Relaxed structures: P-3m1 CaMg2As2(0001) on P-3m1 MgI2(0001)

1 cell of CaMg2As2(0001) on 1 of MgI2(0001), with [2-1-10] along [11-20]; the film is strained by −4.2% and −4.2% in the plane and +2.5% along its normal. The learned potential PET-MAD placed the film on the substrate, for up to three pairs of terminations. DFT then relaxed up to 6 Å on each side of the interface, with the rest of the substrate held and the rest of the film rigid, and the same atoms of each slab alone.

The interface (6 As, 3 Ca, 6 I and 9 Mg atoms), relaxed in r2SCAN+rVV10:
24
Lattice="4.1553 0 0 -2.0777 3.5986 0 0 0 53.76" pbc="T T F"
I 2.075 1.196 7.048
Mg 2.073 3.593 8.702
I -0.005 2.395 10.362
I 2.078 1.2 13.883
Mg 0 0 15.548
I 0 2.399 17.214
I 2.095 1.181 20.627
Mg -2.059 3.579 22.285
I 0.019 2.378 23.939
Mg 0.033 2.36 27.122
As 2.11 1.16 27.841
Ca -2.045 3.559 29.697
As 0.033 2.359 31.506
Mg 2.111 1.16 32.375
Mg 0.034 2.36 34.265
As 2.111 1.16 35.132
Ca -2.044 3.559 36.956
As 0.034 2.36 38.782
Mg 2.111 1.16 39.649
Mg 0.034 2.36 41.539
As 2.111 1.159 42.408
Ca -2.042 3.562 44.205
As 0.031 2.361 46.067
Mg 2.108 1.163 46.807

The strained slab of P-3m1 CaMg2As2(0001) alone (6 As, 3 Ca and 6 Mg atoms), relaxed in r2SCAN+rVV10:
15
Lattice="4.1553 0 0 -2.0777 3.5986 0 0 0 33.6" pbc="T T F"
Mg 0.037 2.359 6.942
As 2.115 1.16 7.669
Ca -2.04 3.559 9.533
As 0.037 2.36 11.348
Mg 2.115 1.16 12.218
Mg 0.038 2.36 14.108
As 2.116 1.16 14.975
Ca -2.04 3.559 16.799
As 0.038 2.36 18.625
Mg 2.115 1.16 19.492
Mg 0.038 2.36 21.381
As 2.116 1.16 22.251
Ca -2.038 3.562 24.048
As 0.036 2.362 25.91
Mg 2.112 1.163 26.65
